Relaxed crystal structures

Y2Zn5Si (Cmcm), relaxed in r2SCAN:
{"group": "Cmcm", "cell": {"a": 4.242, "b": 15.665, "c": 8.693}, "sites": [["Y", "4a", 0, 0, 0], ["Y", "4c", 0, 0.1999, 0.25], ["Zn", "4c", 0, 0.4008, 0.25], ["Zn", "8f", 0, 0.1872, 0.6068], ["Zn", "8f", 0, 0.3509, 0.5244], ["Si", "4c", 0, 0.5548, 0.25]]}

YFe2Si2 (I4/mmm), relaxed in r2SCAN:
{"group": "I4/mmm", "cell": {"a": 3.863, "c": 10.454}, "sites": [["Y", "2a", 0, 0, 0], ["Fe", "4d", 0, 0.5, 0.25], ["Si", "4e", 0, 0, 0.3857]]}

Y2Si (I4/mmm), relaxed in r2SCAN:
{"group": "I4/mmm", "cell": {"a": 4.376, "c": 15.889}, "sites": [["Y", "4c", 0, 0.5, 0], ["Y", "4e", 0, 0, 0.3188], ["Si", "4e", 0, 0, 0.1336]]}
